Relaxed point defects in Mn3Al2Si4 (C222)

Each is one defect in a periodic cell, named by the atoms that it adds and removes. Nearby atoms may have rearranged, and its site needn't be the most stable one. Unless it was free, the lattice is the bulk crystal's, which may come from another functional.

One interstitial H atom (Al8HMn12Si16, net moment 0.7 μB), relaxed in r2SCAN with the lattice free:
37
Lattice="2.2519 -3.6476 6.3164 2.177 -3.9463 -6.4685 4.4659 7.615 0.2049" pbc="T T T"
Si 3.247 -3.362 -5.374
Si 5.446 0.423 -5.304
Al 2.234 -2.509 -3.258
Al 4.462 -1.325 -3.223
Mn 2.237 -0.036 -3.178
Al 4.47 1.257 -3.162
Mn 6.672 -0.031 -3.113
Al 6.66 2.578 -3.059
Mn 4.467 3.764 -3.086
Si 3.303 -4.403 -1.165
Si 5.495 -3.161 -1.138
Si 1.07 -0.607 -1.118
Si 5.508 -0.609 -1.07
Si 3.278 0.629 -1.065
Mn 3.297 -1.877 -1.003
Si 7.718 0.635 -1.013
Si 3.304 3.196 -1.02
Si 5.51 4.435 -0.976
Mn 5.524 1.9 -0.913
Mn 5.515 -1.929 0.921
Si 5.474 -4.436 0.994
Si 3.271 -3.204 1.021
Mn 3.31 1.869 0.984
Mn 7.745 1.883 1.022
Si 3.271 -0.644 1.067
Si 7.714 -0.645 1.099
Si 5.52 0.591 1.116
Si 5.49 3.13 1.137
Mn 5.512 5.672 1.073
H 5.228 5.137 2.603
Al 2.34 -2.38 3.21
Al 4.517 -1.159 3.156
Mn 2.273 0.103 3.214
Al 4.505 1.41 3.243
Al 6.717 2.642 3.265
Mn 3.338 -1.733 5.402
Mn 5.564 2.076 5.495
